Relaxed structures: amorphous SiO2/HfO2 with an oxide layer of 75% Nd and 25% Hg

Each slab has the added oxide between SiO2 below and HfO2 above. Learned potentials melted, quenched and relaxed it. DFT then relaxed only its middle, for up to 12 steps.

A slab (Hf24Hg2Nd6O107Si24), relaxed in r2SCAN:
163
Lattice="10.5 0 0 0 10.5 0 0 0 29" pbc="T T F"
O 0.157 7.94 5.132
O 8.508 2.124 5.164
O 2.84 7.321 5.214
O 8 7.351 5.175
O 0.565 1.267 5.319
O 2.162 9.77 5.328
O 5.884 2.443 5.404
O 5.411 6.386 5.379
O 3.276 1.653 5.535
O 7.429 4.682 5.532
O 9.048 9.944 5.53
Si 1.643 8.293 5.711
Si 9.534 1 5.797
Si 7.337 3.072 5.838
Si 9.2 8.319 5.781
Si 1.981 0.748 5.944
Si 6.974 6.236 5.851
Si 3.934 6.487 6.074
O 3.195 5.057 6.299
Si 4.66 1.943 6.354
O 4.979 0.571 7.169
O 1.437 8.235 7.308
O 9.583 1.3 7.401
O 7.467 2.858 7.446
O 4.41 3.12 7.443
O 9.196 7.953 7.384
O 7.012 6.582 7.452
O 4.149 7.168 7.515
O 1.915 0.639 7.589
Si 3.121 4.091 7.587
O 1.792 3.168 7.718
O 7.395 0.229 8.016
Si 8.22 1.629 8.204
Si 5.835 0.018 8.422
Si 8.152 7.243 8.412
Si 1.863 1.843 8.681
O 5.623 8.934 8.735
O 3.165 5.09 8.804
O 8.755 5.817 8.906
Si 4.522 7.774 8.932
Si 1.609 8.227 8.975
O 3.314 2.041 9.381
O 3.154 8.457 9.423
O 5.399 0.871 9.72
O 1.102 6.846 9.742
O 8.051 8.188 9.715
O 8.263 1.93 9.774
O 0.902 9.346 9.938
O 0.961 1.724 10
O 4.915 6.549 9.985
Si 4.017 5.179 10.141
Si 8.921 5.282 10.373
Si 4.565 2.099 10.509
O 4.765 3.806 10.459
O 10.436 4.716 10.507
O 7.882 4.176 10.934
Si 1.141 5.771 10.97
Si 7.591 2.573 11.097
O 2.741 5.321 11.173
Si 8.409 8.083 11.318
Si 1.649 1.785 11.521
O 8.747 6.469 11.489
O 6.086 2.163 11.561
Si 0.765 9.379 11.582
O 3.396 1.682 11.741
O 9.711 8.934 11.824
O 1.082 0.378 12.152
O 1.175 3.155 12.172
O 7.159 8.55 12.165
O 8.593 2.148 12.347
O 0.781 5.904 12.536
O 1.764 8.425 12.463
Nd 9.693 4.213 13.164
O 3.864 6.822 13.315
Hg 7.52 0.87 13.455
Nd 2.627 4.687 13.518
Si 2.706 7.931 13.735
Nd 5.798 8.056 13.81
Nd 4.093 1.135 14.146
O 2.298 2.47 14.248
O 7.688 4.625 14.172
O 3.622 9.227 14.183
O 4.745 3.596 14.253
O 6.173 10.318 14.456
O 0.497 4.349 14.995
O 1.974 7.093 14.955
Hf 6.303 3.999 15.326
O 7.237 7.803 15.576
O 6.89 2.151 15.913
Hf 1.518 2.777 15.959
Hg 8.079 9.787 16.01
O 0.038 1.472 16.221
O 3.324 1.469 16.285
O 5.705 5.637 16.389
Nd 0.124 6.174 16.686
Nd 3.522 6.53 17.049
O 2.014 4.618 17.063
O 8.496 5.352 17.261
Hf 7.093 6.833 17.415
O 5.234 3.063 17.748
O 1.649 7.669 17.672
O 8.889 7.916 17.665
O 5.272 7.951 17.669
Hf 6.963 1.836 17.864
O 8.738 2.868 17.865
O 8.375 0.271 18.038
O 1.694 2.303 18.099
Hf 3.734 1.504 18.168
Hf 10.234 1.495 18.187
O 5.565 0.465 18.46
O 3.181 10.207 18.786
O 0.095 5.203 18.897
O 0.213 10.261 19.015
Hf 1.793 4.108 19.145
Hf 8.739 4.383 19.143
O 3.552 5.28 19.054
O 6.844 5.498 19.169
Hf 1.709 8.832 19.238
Hf 5.067 9.129 19.229
Hf 8.931 9.089 19.243
Hf 5.256 4.281 19.373
O 6.959 2.876 19.73
O 7.006 8.377 19.656
O 3.55 2.799 19.786
O 10.413 2.822 19.791
O 3.502 7.955 19.822
O 10.447 7.921 19.86
O 1.731 4.014 21.408
O 5.228 4.021 21.406
O 8.73 4.015 21.403
O 1.732 9.263 21.407
O 5.229 9.27 21.404
O 8.726 9.266 21.404
O 1.729 1.486 21.6
O 5.229 1.493 21.598
O 8.73 1.488 21.6
O 1.729 6.735 21.601
O 5.229 6.743 21.605
O 8.729 6.738 21.595
Hf 3.478 2.606 21.889
Hf 6.98 2.607 21.887
Hf 10.48 2.602 21.89
Hf 3.478 7.855 21.891
Hf 6.98 7.857 21.887
Hf 10.48 7.852 21.887
Hf 1.729 0.016 22.991
Hf 5.229 0.02 22.988
Hf 8.728 0.017 22.989
Hf 1.728 5.266 22.993
Hf 5.229 5.269 22.992
Hf 8.729 5.268 22.987
O 3.478 1.165 23.416
O 6.978 1.167 23.413
O 10.479 1.164 23.419
O 3.48 3.974 23.364
O 6.979 3.974 23.361
O 10.479 3.972 23.361
O 3.477 6.415 23.419
O 6.982 6.417 23.415
O 10.476 6.415 23.416
O 3.48 9.224 23.365
O 6.979 9.225 23.363
O 10.478 9.222 23.358

A slab (Hf24Hg2Nd6O107Si24), relaxed in r2SCAN:
163
Lattice="10.5 0 0 0 10.5 0 0 0 30" pbc="T T F"
O 2.934 7.616 5.414
O 2.021 5.082 5.568
O 2.283 10.496 5.782
O 10.009 3.853 5.933
O 4.697 5.555 5.972
Si 3.159 6.142 6.098
O 1.854 2.555 6.188
O 7.084 4.106 6.189
Si 2.674 8.983 6.296
Si 1.091 3.98 6.366
O 6.705 0.15 6.547
O 9.384 10.019 6.743
Si 2.622 1.268 6.766
O 4.266 1.364 6.754
Si 8.585 3.684 6.779
Si 6.032 5.204 6.862
O 4.204 9.258 6.873
O 8.49 2.088 7.123
O 6.965 6.523 7.116
O 1.292 8.655 7.128
Si 5.177 0.056 7.153
Si 8.154 0.487 7.274
O 9.471 7.399 7.346
Si 10.236 8.835 7.539
O 2.877 6.383 7.685
O 1.141 4.42 7.932
O 8.774 4.814 7.96
Si 8.352 6.4 7.978
O 2.164 1.002 8.326
O 5.543 4.683 8.336
Si 2.068 5.465 8.749
O 5.476 10.496 8.716
O 8.065 0.122 8.852
O 10.206 9.215 9.119
O 8.019 6.765 9.523
O 3.209 4.641 9.585
O 1.157 6.415 9.693
Si 4.832 4.717 9.796
Si 2.411 1.093 9.94
Si 9.044 9.985 9.943
Si 5.256 0.261 10.27
O 3.957 1.262 10.338
O 1.614 2.388 10.567
O 5.521 3.506 10.57
O 2.007 10.124 10.555
O 9.685 0.703 10.765
O 5.054 6.019 10.757
O 6.485 1.125 10.954
Si 8.246 7.286 11.024
O 8.345 8.923 10.978
O 5.16 9.405 11.059
Si 0.768 6.472 11.265
Si 6.341 2.597 11.63
O 9.672 6.695 11.566
O 1.086 4.938 11.777
Si 1.394 3.309 11.928
O 1.452 7.839 11.921
Si 1.933 9.442 12.035
O 7.086 6.88 12.107
O 7.659 3.245 12.24
Si 10.107 0.975 12.277
Si 5.522 6.272 12.289
O 0.002 2.552 12.522
O 0.806 10.479 12.737
O 5.328 2.321 12.924
O 2.499 3.07 13.013
O 3.135 9.696 13.06
O 5.343 4.932 13.211
O 4.718 7.309 13.209
Nd 5.627 9.44 13.228
O 8.857 0.721 13.26
Si 5.334 3.52 14.031
Nd 8.751 3.256 14.26
Nd 2.9 1.305 14.401
Hg 10.084 7.139 14.433
Si 8.829 0.128 14.817
O 4.831 0.291 14.852
O 10.033 5.069 14.923
O 9.884 9.361 14.891
O 6.608 3.593 15.032
O 7.305 10.147 14.981
O 4.21 3.188 15.146
Nd 3.987 6.903 15.514
O 1.722 7.146 15.527
O 5.827 8.23 15.647
O 9.255 1.422 15.686
Hg 7.678 7.657 16.13
O 1.699 0.822 16.359
Hf 5.657 10.325 16.546
Nd 1.124 5.111 16.712
Nd 0.953 9.104 16.657
O 3.659 8.965 16.799
Hf 5.437 3.262 16.955
O 3.837 4.959 16.97
O 6.693 1.611 17.054
O 9.469 7.755 17.059
O 4.288 1.368 17.333
O 7.026 4.332 17.52
O 7.306 9.706 17.766
Hf 2.505 1.367 18.097
O 1.637 3.184 18.198
Hf 8.204 1.237 18.343
O 2.123 6.732 18.316
O 10.273 5.562 18.401
O 9.745 10.361 18.495
O 9.318 2.954 18.623
O 4.793 6.861 18.655
Hf 3.452 8.465 18.737
O 1.938 9.928 18.723
Hf 8.595 8.541 18.801
Hf 8.347 4.79 18.88
O 7.609 6.75 18.938
O 4.895 3.551 19.016
Hf 3.758 5.168 19.018
O 5.045 9.274 19.588
O 10.364 8.276 19.854
O 7.298 0.95 20.019
Hf 0.474 3.181 20.014
Hf 0.82 6.494 20.005
O 1.829 1.471 20.189
O 2.136 4.814 20.243
Hf 6.033 7.383 20.193
Hf 0.401 10.322 20.275
O 7.357 4.185 20.508
O 2.623 7.887 20.482
O 7.498 8.801 20.518
O 4.512 1.442 20.65
O 9.892 1.51 20.695
O 9.92 4.874 20.662
O 4.67 5.43 21.022
Hf 5.584 3.244 21.166
Hf 5.752 10.472 21.232
O 7.156 6.601 21.708
O 5.141 8.141 21.91
O 1.614 9.949 21.909
O 1.249 3.305 22.034
O 1.468 6.565 22.049
O 9.625 9.924 22.032
Hf 2.825 1.313 22.171
O 6.529 1.884 22.227
Hf 8.431 1.17 22.323
O 3.873 3.131 22.324
Hf 2.768 4.926 22.348
Hf 8.464 4.993 22.289
O 9.51 6.783 22.287
Hf 3.056 8.35 22.358
O 9.119 3.089 22.528
O 4.052 10.273 22.596
Hf 8.127 8.292 22.694
O 7.124 10.086 22.692
O 6.555 4.505 23.068
Hf 5.681 6.369 23.147
O 3.686 6.516 23.409
Hf 0.432 10.022 23.622
Hf 0.256 3.137 23.728
Hf 0.371 6.675 23.747
O 1.644 1.354 23.834
O 9.64 1.172 24.016
O 1.725 8.401 23.988
O 1.637 4.78 24.057
O 9.661 4.963 24.069
O 6.957 7.496 24.099
O 9.698 8.433 24.172

A slab (Hf24Hg2Nd6O107Si24), relaxed in r2SCAN:
163
Lattice="10.5 0 0 0 10.5 0 0 0 30" pbc="T T F"
O 0.076 7.246 5.434
O 2.615 6.814 5.61
O 3.907 4.44 6.015
O 7.717 6.801 5.963
O 5.443 2.107 6.101
O 1.752 9.341 6.076
O 6.523 4.466 6.152
Si 1.427 7.761 6.186
O 3.986 0.092 6.26
O 5.176 6.732 6.252
Si 3.738 6.014 6.443
Si 9.23 7.217 6.363
O 6.92 10.473 6.446
O 9.103 8.836 6.549
Si 5.208 3.607 6.578
Si 6.545 5.991 6.719
Si 5.449 0.635 6.78
Si 2.524 10.424 7.008
O 1.488 1.186 7.234
Si 8.323 10.082 7.217
O 9.348 0.839 7.419
O 10.342 3.313 7.448
O 9.539 5.99 7.408
O 1.266 7.563 7.802
Si 0.108 1.765 7.928
O 3.376 6.123 8.028
O 5.057 3.62 8.194
Si 10.142 4.735 8.228
O 5.37 0.556 8.4
O 6.45 5.825 8.37
O 2.964 9.984 8.527
O 7.96 9.428 8.643
O 1.083 5.178 8.839
Si 2.001 6.512 8.799
Si 5.653 4.68 9.257
Si 4.172 0.146 9.405
O 0.226 1.602 9.524
O 9.316 4.512 9.63
Hg 7.632 0.321 10.051
O 6.744 3.829 10.075
O 4.857 9.401 10.201
O 4.606 5.309 10.345
O 2.5 6.811 10.28
O 3.732 1.287 10.422
Si 0.21 1.642 11.168
Si 9.744 4.42 11.195
O 6.918 1.631 11.471
O 0.33 3.262 11.497
Si 7.014 3.25 11.524
Si 3.532 6.138 11.467
O 9.428 0.935 11.775
O 1.54 0.964 11.791
O 10.221 5.856 11.813
Hg 7.878 7.894 11.76
Si 4.767 8.965 11.754
Si 3.129 0.948 11.907
O 4.543 7.383 11.935
O 8.414 3.942 12.048
O 3.628 9.968 12.386
O 6.224 9.222 12.476
O 3.672 4.79 12.597
O 2.266 6.621 12.601
O 5.989 3.608 12.699
O 3.693 2.099 12.863
Si 0.728 6.517 12.981
Si 4.456 3.5 13.182
O 0.106 7.997 13.307
Nd 7.778 0.698 13.521
O 8.32 9.006 14.001
O 0.653 5.585 14.3
O 5.697 0.277 14.424
Si 9.877 8.886 14.476
O 10.478 10.365 14.664
O 4.42 3.535 14.79
O 8.052 2.46 15.003
Nd 5.867 8.409 15.091
Nd 9.516 4.28 15.221
Nd 2.943 5.283 15.228
O 4.423 6.762 15.464
O 0.603 2.784 15.64
O 7.374 6.938 15.93
O 9.852 8.142 15.899
Nd 4.383 1.36 16.01
Hf 0.469 1.001 16.302
Si 7.883 2.13 16.629
O 2.294 0.295 16.719
Si 8.718 7.297 16.746
O 8.89 0.821 16.802
O 5.713 9.905 16.812
O 9.47 5.848 16.905
O 6.3 2.271 16.971
O 3.34 4.176 17.259
O 8.542 3.443 17.369
Nd 5.73 4.788 17.669
O 8.396 8.202 18.085
O 0.443 0.994 18.493
O 4.111 1.076 18.545
O 0.661 3.695 18.643
O 0.618 9.008 18.579
O 3.975 8.963 18.63
O 4.114 6.11 18.696
O 0.762 6.207 18.665
Hf 5.664 10.164 18.744
Hf 9.497 4.908 18.785
O 7.549 5.709 18.762
Hf 2.328 10.116 18.838
O 7.543 0.579 18.911
Hf 2.355 4.941 18.904
Hf 9.353 10.015 18.956
O 5.858 3.27 19.649
O 6.102 8.589 19.894
Hf 0.57 2.277 20.084
O 9.136 3.315 20.105
Hf 7.603 7.228 20.105
Hf 4.168 7.477 20.13
Hf 7.524 2.128 20.198
Hf 4.179 2.229 20.2
O 2.576 3.417 20.207
Hf 0.652 7.575 20.155
O 9.294 8.64 20.408
O 2.349 8.669 20.393
O 2.293 0.897 20.499
O 9.436 6.068 20.545
O 9.45 0.859 20.599
O 2.4 6.146 20.64
O 5.748 0.866 20.659
O 5.85 6.24 20.711
O 0.615 2.027 22.274
O 4.105 2.027 22.273
O 7.612 2.022 22.271
O 0.618 7.274 22.255
O 4.101 7.275 22.256
O 7.611 7.269 22.252
O 7.613 9.995 22.45
O 0.613 4.745 22.466
O 4.113 4.746 22.466
O 7.613 4.74 22.457
O 0.616 9.999 22.456
O 4.111 9.999 22.456
Hf 5.863 0.612 22.749
Hf 9.364 0.612 22.749
Hf 2.363 5.862 22.745
Hf 5.864 5.856 22.74
Hf 9.363 5.856 22.74
Hf 2.363 0.618 22.754
Hf 0.615 8.522 23.841
Hf 4.111 8.524 23.842
Hf 7.613 8.521 23.836
Hf 0.613 3.275 23.861
Hf 4.113 3.276 23.86
Hf 7.613 3.273 23.857
O 2.362 1.98 24.236
O 5.863 1.977 24.226
O 9.363 1.975 24.229
O 2.361 7.23 24.22
O 5.861 7.228 24.207
O 9.364 7.225 24.208
O 2.363 4.424 24.279
O 5.866 4.422 24.279
O 9.359 4.42 24.278
O 2.363 9.672 24.273
O 5.865 9.668 24.268
O 9.362 9.665 24.266

A slab (Hf24Hg2Nd6O107Si24), relaxed in r2SCAN:
163
Lattice="10.5 0 0 0 10.5 0 0 0 29" pbc="T T F"
O 3.533 9.895 5.039
O 1.272 0.677 5.127
O 3.287 2.171 5.094
O 3.229 7.18 5.388
O 9.991 2.781 5.481
Si 2.821 0.724 5.641
O 2.45 4.68 5.605
O 9.232 0.253 5.83
O 5.011 3.895 5.782
Si 0.002 1.269 5.888
O 7.404 2.807 5.938
Si 3.462 3.5 6.001
Si 3.416 8.642 6.069
Si 2.376 6.126 6.299
Si 8.826 3.444 6.409
O 8.62 5.064 6.508
O 0.836 6.633 6.461
Si 6.089 3.212 6.785
O 1.993 8.897 6.865
O 4.726 8.61 7.002
O 7.237 9.408 6.956
Si 8.752 9.887 7.13
O 3.221 0.674 7.248
O 6.768 6.92 7.202
O 9.786 8.64 7.302
O 0.48 1.343 7.448
Si 0.744 7.982 7.391
O 5.498 1.942 7.608
O 3.233 3.182 7.6
Si 7.53 5.58 7.624
Si 6.188 8.374 7.62
O 6.457 4.384 7.837
O 3.021 6.167 7.814
O 9.069 2.975 7.951
Si 3.953 1.817 8.149
O 8.807 0.345 8.449
Si 9.789 1.639 8.508
O 1.169 7.596 8.94
O 8.364 5.886 8.982
O 6.069 8.713 9.197
Si 2.565 6.775 9.269
O 3.662 1.409 9.618
O 3.732 7.725 9.847
O 10.158 1.774 10.072
O 10.415 4.819 10.334
Si 8.976 5.625 10.479
O 2.289 5.755 10.492
Si 5.055 8.438 10.466
O 2.186 3.269 10.651
Si 2.934 1.894 10.965
Si 1.319 4.571 11.134
O 4.497 9.806 11.19
O 7.989 4.636 11.274
O 9.173 7.037 11.261
Si 0.132 0.927 11.417
O 1.767 0.851 11.42
O 9.988 9.941 11.41
O 5.949 7.7 11.551
Hg 0.84 8.318 11.838
O 4.251 1.847 11.912
O 6.701 0.505 11.967
Nd 7.876 2.606 12.128
Si 5.1 0.453 12.177
Nd 7.907 8.734 12.181
O 10.066 1.826 12.646
O 1.137 4.469 12.718
Hg 2.737 6.94 12.954
O 4.776 0.256 13.771
O 7.039 2.905 14.058
O 4.089 5.848 14.11
O 6.897 8.321 14.285
O 2.102 10.454 14.296
O 3.038 2.354 14.39
O 9.285 9.243 14.368
Nd 0.809 2.716 14.468
Si 3.434 0.801 14.603
Si 7.944 9.055 15.291
O 0.194 6.93 15.384
Si 3.322 5.628 15.521
O 1.842 4.876 15.603
Nd 0.89 9.102 15.613
Nd 6.253 1.917 15.847
O 9.848 4.274 15.761
Nd 6.54 6.052 15.796
O 7.664 -0.001 16.023
O 10.317 0.803 15.96
O 4.058 0.68 16.103
Si 0.361 5.514 16.054
O 3.152 7.154 16.123
O 4.312 4.602 16.322
O 8.066 7.91 16.448
O 7.218 3.989 16.54
Hf 9.171 0.575 17.639
O 0.145 5.613 17.708
O 5.471 6.517 17.725
O 2.369 9.41 17.664
O 2.415 2.281 17.811
O 10.189 2.417 17.836
Hf 8.829 4.02 17.829
O 10.261 9.213 17.76
O 4.999 2.314 17.908
O 4.903 9.326 17.933
O 8.055 5.943 18.013
Hf 3.663 0.539 18.093
O 7.676 1.913 18.063
Hf 3.635 7.641 18.064
Hf 3.594 3.884 18.162
O 2.834 5.737 18.241
Hf 8.8 7.811 18.378
O 7.874 9.688 18.626
Hf 1.005 2.313 19.395
Hf 6.282 2.463 19.429
Hf 6.416 5.868 19.388
Hf 1.081 9.36 19.381
O 7.469 4.065 19.486
Hf 1.19 5.751 19.468
Hf 6.144 9.202 19.47
O 2.261 0.543 19.649
O 2.176 7.666 19.555
O 10.155 0.565 19.717
O 2.204 3.94 19.737
O 4.952 4.13 19.748
O 5.169 0.586 19.818
O 10.172 4.091 19.833
O 10.197 7.534 19.849
O 7.404 7.571 19.827
O 4.867 7.549 19.898
O 0.822 2.314 21.532
O 6.069 2.319 21.516
O 0.822 5.816 21.532
O 6.07 5.821 21.512
O 0.82 9.312 21.529
O 6.069 9.322 21.515
O 3.544 2.319 21.714
O 8.796 2.322 21.721
O 3.541 5.819 21.709
O 8.798 5.824 21.721
O 3.542 9.316 21.711
O 8.794 9.325 21.722
Hf 4.661 0.568 21.997
Hf 9.912 0.572 22.016
Hf 4.66 4.071 21.996
Hf 9.913 4.072 22.017
Hf 4.66 7.569 21.994
Hf 9.912 7.574 22.015
Hf 2.081 2.315 23.111
Hf 7.322 2.323 23.104
Hf 2.08 5.816 23.111
Hf 7.322 5.823 23.101
Hf 2.08 9.314 23.109
Hf 7.321 9.324 23.104
O 0.789 0.566 23.485
O 3.231 0.565 23.528
O 6.031 0.575 23.472
O 8.472 0.575 23.538
O 0.785 4.064 23.489
O 3.228 4.07 23.529
O 6.029 4.076 23.47
O 8.469 4.074 23.533
O 0.785 7.572 23.488
O 3.229 7.563 23.529
O 6.029 7.573 23.468
O 8.469 7.575 23.534

A slab (Hf24Hg2Nd6O107Si24), relaxed in r2SCAN:
163
Lattice="10.5 0 0 0 10.5 0 0 0 29" pbc="T T F"
O 6.418 1.572 5.143
O 4.098 6.416 5.144
O 6.151 4.342 5.168
O 1.29 6.825 5.188
O 8.534 3.008 5.316
O 9.166 7.465 5.288
O 7.341 9.453 5.449
O 0.769 2.7 5.715
Si 6.956 3.012 5.712
O 6.619 6.899 5.72
O 4.811 10.078 5.708
O 10.021 4.987 5.777
Si 5.498 5.743 5.776
Si 6.309 0.128 5.902
Si 10.364 6.546 5.918
Si 2.75 7.057 5.883
Si 7.791 7.989 6.003
Si 9.867 3.431 6.123
O 2.774 8.665 6.114
O 2.642 0.963 6.173
Si 3.431 10.082 6.536
Si 2.055 2.389 6.671
O 3.116 3.634 6.691
O 6.863 2.955 7.345
O 5.06 5.32 7.282
O 2.64 6.227 7.277
O 6.517 0.387 7.487
O 10.346 6.828 7.529
Si 3.524 4.917 7.635
O 8.091 8.083 7.61
O 9.66 3.035 7.698
O 3.594 10.123 8.143
O 1.585 2.335 8.229
Si 6.589 1.735 8.372
Si 9.029 7.041 8.449
O 8.13 5.674 8.623
Si 0.264 2.991 8.861
O 3.302 4.502 9.168
O 7.94 1.398 9.305
O 0.426 4.546 9.262
O 5.489 2.13 9.49
O 2.644 8.252 9.615
O 6.053 7.325 9.676
Si 3.274 9.734 9.65
O 6.008 4.63 9.752
Si 6.916 5.929 9.765
O 9.35 7.395 9.994
O 7.381 9.481 10.126
O 9.978 10.293 10.165
O 2.168 0.278 10.256
O 0.111 2.212 10.284
Si 8.376 0.23 10.359
O 4.708 9.601 10.405
Si 5.815 3.278 10.646
Si 6.058 8.698 10.599
Si 0.693 0.709 10.769
Si 3.391 4.64 10.78
Si 0.713 5.031 10.761
O 1.092 6.58 10.784
Si 2.458 7.421 10.983
O 3.625 6.232 11.067
O 7.565 6.051 11.274
O 4.41 3.589 11.423
O 1.933 4.209 11.41
Si 9.078 6.605 11.42
O 9.832 5.06 11.631
O 6.989 3.044 11.66
O 8.307 0.617 11.922
O 6.2 8.45 12.21
O 2.332 8.319 12.276
O 0.743 0.934 12.373
O 9.46 7.527 12.643
Nd 8.94 2.748 12.659
Hg 4.676 7.44 13.14
Nd 8.416 9.45 13.69
O 3.157 6.295 13.883
Nd 0.971 7.26 14.015
Hf 0.868 0.719 14.356
O 9.414 1.141 14.486
O 0.165 9.34 14.636
O 8.233 3.396 14.664
O 7.48 7.78 15.008
O 4.797 4.642 15.142
O 10.38 5.414 15.095
O 1.265 2.552 15.172
O 2.681 0.289 15.324
Nd 7.02 5.197 15.494
O 7.264 10.479 15.48
O 2.602 8.092 15.575
Hf 3.681 6.157 15.845
Hf 8.015 1.806 16.014
Nd 3.525 2.801 16.046
Si 3.183 9.489 16.18
Hf 0.375 4.039 16.346
O 4.772 9.454 16.34
O 6.441 3.017 16.429
O 5.577 6.901 16.398
O 2.302 4.804 16.494
Hf 6.694 8.813 16.471
O 9.496 2.465 17.257
O 8.888 8.81 17.438
Hg 0.38 9.111 17.382
O 2.379 9.608 17.686
O 4.47 1.54 17.752
O 3.542 6.927 17.821
O 4.777 4.557 17.931
O 7.437 5.491 17.919
O 7.336 1.16 18.053
O 0.005 5.028 18.084
O 2.046 2.713 18.237
Hf 5.56 6.351 18.346
Hf 5.914 2.845 18.359
O 6.62 8.237 18.547
Nd 2.288 5.126 19.053
Hf 8.831 1.738 19.25
Hf 3.227 1.553 19.326
Hf 8.877 4.942 19.258
Hf 3.128 8.317 19.367
Hf 8.395 8.572 19.392
O 7.493 3.318 19.496
O 1.559 7.267 19.558
O 9.233 6.856 19.841
O 9.428 10.316 19.796
O 4.446 3.009 19.905
O 9.941 3.279 19.941
O 3.939 10.206 19.861
O 4.515 6.884 19.976
O 3.115 1.539 21.525
O 8.365 1.539 21.527
O 3.115 5.041 21.525
O 8.365 5.04 21.527
O 3.116 8.539 21.524
O 8.366 8.537 21.526
O 0.393 1.536 21.727
O 5.644 1.538 21.723
O 0.393 5.036 21.725
O 5.644 5.037 21.722
O 0.394 8.537 21.724
O 5.644 8.539 21.721
Hf 4.532 3.289 22.008
Hf 9.781 3.285 22.013
Hf 4.531 6.788 22.007
Hf 9.781 6.786 22.012
Hf 4.533 10.289 22.009
Hf 9.783 10.284 22.012
Hf 1.869 1.536 23.112
Hf 7.118 1.537 23.112
Hf 1.869 5.035 23.112
Hf 7.118 5.037 23.112
Hf 1.87 8.535 23.111
Hf 7.117 8.537 23.111
O 0.723 3.286 23.54
O 3.164 3.288 23.48
O 5.973 3.289 23.535
O 8.414 3.289 23.486
O 0.725 6.786 23.537
O 3.165 6.788 23.483
O 5.973 6.788 23.534
O 8.414 6.788 23.486
O 0.724 10.285 23.537
O 3.166 10.288 23.481
O 5.973 10.289 23.534
O 8.415 10.287 23.485

A slab (Hf24Hg2Nd6O107Si24), relaxed in r2SCAN:
163
Lattice="10.5 0 0 0 10.5 0 0 0 29" pbc="T T F"
O 2.559 4.74 5.094
O 4.433 6.752 5.108
O 5.259 4.156 5.164
O 10.474 4.151 5.431
Si 4.066 5.213 5.542
O 2.59 8.597 5.541
O 5.955 1.586 5.649
O 5.133 9.379 5.604
O 7.864 3.404 5.842
O 10.284 9.016 5.819
Si 4.122 8.143 5.947
Si 6.244 3.152 6.028
Si 1.242 4.993 6.046
O 0.971 6.608 6.077
O 7.634 10.082 6.105
Si 1.165 8.214 6.248
Si 6.064 0.06 6.262
Si 9.262 3.897 6.506
Si 8.955 9.348 6.744
O 3.843 5.244 7.141
O 9.126 5.378 7.148
O 8.441 7.936 7.318
O 4.256 7.725 7.545
O 5.896 3.523 7.574
O 1.379 4.453 7.597
O 9.848 2.943 7.721
O 5.434 0.229 7.762
O 1.408 8.662 7.781
O 6.817 6.023 7.922
Si 8.358 6.497 7.998
O 9.446 10.3 7.958
Si 3.867 6.323 8.335
Si 6.134 4.733 8.635
Si 0.545 3.571 8.695
Si 4.716 0.293 9.249
Si 2.233 8.606 9.159
O 2.709 6.995 9.297
O 1.54 2.577 9.414
O 4.765 5.382 9.366
O 3.529 9.593 9.377
O 3.819 1.585 9.534
O 8.717 6.295 9.533
Si 9.921 10 9.589
O 0.313 4.774 9.749
O 6.902 3.999 9.803
Hg 3.33 3.654 9.936
O 0.969 9.284 9.95
O 8.944 8.894 10.323
O 10.109 0.849 10.384
O 5.796 0.282 10.46
Si 9.678 5.503 10.584
Nd 1.853 0.875 11.076
Si 7.417 3.801 11.335
O 8.962 4.275 11.346
O 10.179 6.731 11.478
O 7.245 2.252 11.684
Si 9.16 8.017 11.702
Si 6.201 0.98 11.918
O 7.748 7.39 12.248
O 6.651 4.877 12.259
O 1.994 9.63 12.401
O 4.898 1.675 12.69
O 1.126 2.266 12.731
O 9.944 8.908 12.79
O 6.915 10.4 12.814
Si 7.326 6.063 13.194
Hg 2.205 3.87 13.254
Si 0.993 8.916 13.403
O 4.079 8.057 13.49
O 3.238 5.47 13.932
O 1.531 7.478 13.919
O 8.659 5.592 13.957
Nd 9.773 1.126 14.089
O 6.155 6.488 14.171
Si 3.078 7.105 14.259
Nd 5.97 8.912 14.302
Si 4.834 1.783 14.405
O 0.762 9.963 14.622
O 4.636 0.241 14.908
O 3.458 2.515 14.9
O 6.064 2.615 15.029
O 8.442 10.07 15.151
Nd 4.961 5.072 15.68
Nd 2.403 0.435 15.815
O 0.468 1.875 15.759
O 3.53 7.185 15.85
Hf 8.788 5.698 15.98
O 9.937 7.725 16.013
O 7.373 7.889 16.077
Si 8.732 8.831 16.094
O 7.122 4.832 16.343
O 9.731 4.161 16.66
Nd 6.904 2.63 17.346
O 1.802 9.124 17.583
Hf 0.168 2.629 17.654
O 4.89 3.926 17.697
O 5.236 9.016 17.729
O 8.807 9.231 17.69
O 4.982 1.281 17.806
O 8.915 1.527 17.787
O 1.935 3.819 17.811
O 5.272 6.503 17.8
O 1.923 1.293 17.881
O 1.713 6.584 17.918
O 8.759 6.561 17.964
Hf 3.497 7.801 18.023
Hf 0.119 7.847 18.123
Hf 6.886 7.845 18.176
Hf 3.495 2.643 18.408
O 7.105 4.124 19.189
Hf 8.766 0.196 19.332
O 10.383 4.054 19.298
Hf 5.27 10.456 19.32
Hf 1.725 5.171 19.36
Hf 5.273 5.17 19.365
Hf 1.743 10.413 19.398
Hf 8.76 5.193 19.47
O 0.024 9.295 19.515
O 3.484 9.284 19.499
O 7.053 9.326 19.501
O 3.54 6.582 19.73
O 0.065 1.325 19.787
O 7.005 1.297 19.76
O 3.52 4.055 19.837
O 0.029 6.585 19.835
O 6.939 6.596 19.842
O 3.504 1.289 19.917
O 1.762 0.186 21.488
O 5.261 0.187 21.488
O 8.764 0.186 21.489
O 1.761 5.437 21.487
O 5.262 5.437 21.487
O 8.763 5.437 21.486
O 1.762 2.712 21.68
O 5.262 2.712 21.683
O 8.76 2.712 21.68
O 1.761 7.964 21.679
O 5.262 7.963 21.682
O 8.761 7.963 21.68
Hf 0.01 1.597 21.97
Hf 3.511 1.597 21.971
Hf 7.011 1.598 21.971
Hf 0.011 6.848 21.969
Hf 3.511 6.848 21.969
Hf 7.011 6.848 21.97
Hf 1.762 4.183 23.07
Hf 5.262 4.184 23.07
Hf 8.762 4.184 23.07
Hf 1.762 9.433 23.071
Hf 5.263 9.434 23.072
Hf 8.763 9.433 23.072
O 0.013 0.228 23.445
O 3.512 0.227 23.446
O 7.011 0.226 23.445
O 0.011 5.478 23.443
O 3.511 5.478 23.443
O 7.013 5.477 23.443
O 0.011 3.036 23.493
O 3.512 3.036 23.496
O 7.011 3.035 23.498
O 0.012 8.285 23.495
O 3.511 8.286 23.495
O 7.012 8.285 23.497
